Relaxed structures: FeB

A uniaxial stress strained FeB along [1-100]. Positive strain is tensile. The atoms and the rest of the lattice relaxed, so that the only stress is the imposed one.

FeB (P-6m2), relaxed in r2SCAN+rVV10 (our DFT code):
{"group": "P-6m2", "cell": {"a": 2.626, "c": 2.672}, "sites": [["B", "1b", 0, 0, 0.5], ["Fe", "1e", "2/3", "1/3", 0]]}

FeB (P-6m2), relaxed in mBEEF (VASP):
{"group": "P-6m2", "cell": {"a": 2.614, "c": 2.669}, "sites": [["B", "1b", 0, 0, 0.5], ["Fe", "1e", "2/3", "1/3", 0]]}

FeB (P-6m2), relaxed in HSE12s (our DFT code):
{"group": "P-6m2", "cell": {"a": 2.587, "c": 2.659}, "sites": [["B", "1b", 0, 0, 0.5], ["Fe", "1e", "2/3", "1/3", 0]]}

FeB (P-6m2), -0.75% uniaxial strain along [1-100], relaxed in r2SCAN (our DFT code):
{"group": "Amm2", "cell": {"a": 2.678, "b": 2.638, "c": 4.525}, "sites": [["B", "2b", 0.5, 0, 0.3338], ["Fe", "2a", 0, 0, 0.9995]]}

FeB (P-6m2), -0.75% uniaxial strain along [1-100], relaxed in PBEsol (our DFT code):
{"group": "Amm2", "cell": {"a": 2.68, "b": 2.625, "c": 4.502}, "sites": [["B", "2b", 0.5, 0, 0.3338], ["Fe", "2a", 0, 0, 0.9995]]}

FeB (P-6m2), -0.75% uniaxial strain along [1-100], relaxed in LDA (GPAW):
{"group": "Amm2", "cell": {"a": 2.661, "b": 2.608, "c": 4.474}, "sites": [["B", "2b", 0.5, 0, 0.3338], ["Fe", "2a", 0, 0, 0.9995]]}

FeB (P-6m2), -0.75% uniaxial strain along [1-100], relaxed in r2SCAN+rVV10 (our DFT code):
{"group": "Amm2", "cell": {"a": 2.676, "b": 2.632, "c": 4.515}, "sites": [["B", "2b", 0.5, 0, 0.3338], ["Fe", "2a", 0, 0, 0.9995]]}

FeB (P-6m2), -0.75% uniaxial strain along [1-100], relaxed in mBEEF (VASP):
{"group": "Amm2", "cell": {"a": 2.674, "b": 2.62, "c": 4.494}, "sites": [["B", "2b", 0.5, 0, 0.3339], ["Fe", "2a", 0, 0, 0.9995]]}

FeB (P-6m2), -0.75% uniaxial strain along [1-100], relaxed in HSE06 (our DFT code):
{"group": "Amm2", "cell": {"a": 2.668, "b": 2.609, "c": 4.476}, "sites": [["B", "2b", 0.5, 0, 0.3339], ["Fe", "2a", 0, 0, 0.9995]]}

FeB (P-6m2), -0.75% uniaxial strain along [1-100], relaxed in HSE12s (our DFT code):
{"group": "Amm2", "cell": {"a": 2.663, "b": 2.593, "c": 4.447}, "sites": [["B", "2b", 0.5, 0, 0.3339], ["Fe", "2a", 0, 0, 0.9995]]}

FeB (P-6m2), +0.75% uniaxial strain along [1-100], relaxed in r2SCAN (our DFT code):
{"group": "Amm2", "cell": {"a": 2.669, "b": 2.627, "c": 4.593}, "sites": [["B", "2b", 0.5, 0, 0.6671], ["Fe", "2a", 0, 0, 0.9995]]}

FeB (P-6m2), +0.75% uniaxial strain along [1-100], relaxed in PBEsol (our DFT code):
{"group": "Amm2", "cell": {"a": 2.671, "b": 2.614, "c": 4.57}, "sites": [["B", "2b", 0.5, 0, 0.6672], ["Fe", "2a", 0, 0, 0.9995]]}

FeB (P-6m2), +0.75% uniaxial strain along [1-100], relaxed in LDA (GPAW):
{"group": "Amm2", "cell": {"a": 2.651, "b": 2.597, "c": 4.542}, "sites": [["B", "2b", 0.5, 0, 0.6672], ["Fe", "2a", 0, 0, 0.9995]]}

FeB (P-6m2), +0.75% uniaxial strain along [1-100], relaxed in r2SCAN+rVV10 (our DFT code):
{"group": "Amm2", "cell": {"a": 2.667, "b": 2.621, "c": 4.583}, "sites": [["B", "2b", 0.5, 0, 0.6671], ["Fe", "2a", 0, 0, 0.9995]]}

FeB (P-6m2), +0.75% uniaxial strain along [1-100], relaxed in mBEEF (VASP):
{"group": "Amm2", "cell": {"a": 2.665, "b": 2.609, "c": 4.562}, "sites": [["B", "2b", 0.5, 0, 0.6672], ["Fe", "2a", 0, 0, 0.9995]]}

FeB (P-6m2), +0.75% uniaxial strain along [1-100], relaxed in HSE06 (our DFT code):
{"group": "Amm2", "cell": {"a": 2.661, "b": 2.598, "c": 4.543}, "sites": [["B", "2b", 0.5, 0, 0.6672], ["Fe", "2a", 0, 0, 0.9995]]}

FeB (P-6m2), +0.75% uniaxial strain along [1-100], relaxed in HSE12s (our DFT code):
{"group": "Amm2", "cell": {"a": 2.656, "b": 2.581, "c": 4.514}, "sites": [["B", "2b", 0.5, 0, 0.6672], ["Fe", "2a", 0, 0, 0.9995]]}

FeB (P-6m2), +1.5% uniaxial strain along [1-100], relaxed in r2SCAN (our DFT code):
{"group": "Amm2", "cell": {"a": 2.664, "b": 2.622, "c": 4.628}, "sites": [["B", "2b", 0.5, 0, 0.6676], ["Fe", "2a", 0, 0, 0.9991]]}

FeB (P-6m2), +1.5% uniaxial strain along [1-100], relaxed in PBEsol (our DFT code):
{"group": "Amm2", "cell": {"a": 2.666, "b": 2.608, "c": 4.604}, "sites": [["B", "2b", 0.5, 0, 0.6676], ["Fe", "2a", 0, 0, 0.999]]}

FeB (P-6m2), +1.5% uniaxial strain along [1-100], relaxed in LDA (GPAW):
{"group": "Amm2", "cell": {"a": 2.646, "b": 2.592, "c": 4.576}, "sites": [["B", "2b", 0.5, 0, 0.6676], ["Fe", "2a", 0, 0, 0.999]]}

FeB (P-6m2), +1.5% uniaxial strain along [1-100], relaxed in r2SCAN+rVV10 (our DFT code):
{"group": "Amm2", "cell": {"a": 2.663, "b": 2.616, "c": 4.617}, "sites": [["B", "2b", 0.5, 0, 0.6676], ["Fe", "2a", 0, 0, 0.9991]]}

FeB (P-6m2), +1.5% uniaxial strain along [1-100], relaxed in mBEEF (VASP):
{"group": "Amm2", "cell": {"a": 2.661, "b": 2.604, "c": 4.596}, "sites": [["B", "2b", 0.5, 0, 0.6677], ["Fe", "2a", 0, 0, 0.999]]}

FeB (P-6m2), +1.5% uniaxial strain along [1-100], relaxed in HSE06 (our DFT code):
{"group": "Amm2", "cell": {"a": 2.657, "b": 2.593, "c": 4.577}, "sites": [["B", "2b", 0.5, 0, 0.6676], ["Fe", "2a", 0, 0, 0.999]]}

FeB (P-6m2), +1.5% uniaxial strain along [1-100], relaxed in HSE12s (our DFT code) (doubtful: the run may have ended in a false, metastable or unconverged electronic or spin state):
{"group": "Amm2", "cell": {"a": 2.654, "b": 2.575, "c": 4.548}, "sites": [["B", "2b", 0.5, 0, 0.6674], ["Fe", "2a", 0, 0, 0.9993]]}

FeB (P-6m2), +1.5% uniaxial strain along [1-100], other dimensions held, relaxed in r2SCAN (our DFT code):
{"group": "Amm2", "cell": {"a": 2.673, "b": 2.632, "c": 4.628}, "sites": [["B", "2b", 0.5, 0, 0.6674], ["Fe", "2a", 0, 0, 0.9993]]}

FeB (P-6m2), +1.5% uniaxial strain along [1-100], other dimensions held, relaxed in PBEsol (our DFT code):
{"group": "Amm2", "cell": {"a": 2.675, "b": 2.619, "c": 4.604}, "sites": [["B", "2b", 0.5, 0, 0.6674], ["Fe", "2a", 0, 0, 0.9993]]}

FeB (P-6m2), +1.5% uniaxial strain along [1-100], other dimensions held, relaxed in LDA (GPAW):
{"group": "Amm2", "cell": {"a": 2.656, "b": 2.603, "c": 4.576}, "sites": [["B", "2b", 0.5, 0, 0.6674], ["Fe", "2a", 0, 0, 0.9992]]}

FeB (P-6m2), +1.5% uniaxial strain along [1-100], other dimensions held, relaxed in r2SCAN+rVV10 (our DFT code):
{"group": "Amm2", "cell": {"a": 2.672, "b": 2.626, "c": 4.617}, "sites": [["B", "2b", 0.5, 0, 0.6674], ["Fe", "2a", 0, 0, 0.9993]]}

FeB (P-6m2), +1.5% uniaxial strain along [1-100], other dimensions held, relaxed in mBEEF (VASP):
{"group": "Amm2", "cell": {"a": 2.669, "b": 2.614, "c": 4.596}, "sites": [["B", "2b", 0.5, 0, 0.6675], ["Fe", "2a", 0, 0, 0.9992]]}

FeB (P-6m2), +1.5% uniaxial strain along [1-100], other dimensions held, relaxed in HSE06 (our DFT code):
{"group": "Amm2", "cell": {"a": 2.665, "b": 2.604, "c": 4.577}, "sites": [["B", "2b", 0.5, 0, 0.6674], ["Fe", "2a", 0, 0, 0.9992]]}

FeB (P-6m2), +1.5% uniaxial strain along [1-100], other dimensions held, relaxed in HSE12s (our DFT code) (doubtful: the run may have ended in a false, metastable or unconverged electronic or spin state):
{"group": "Amm2", "cell": {"a": 2.66, "b": 2.587, "c": 4.548}, "sites": [["B", "2b", 0.5, 0, 0.6671], ["Fe", "2a", 0, 0, 0.9995]]}
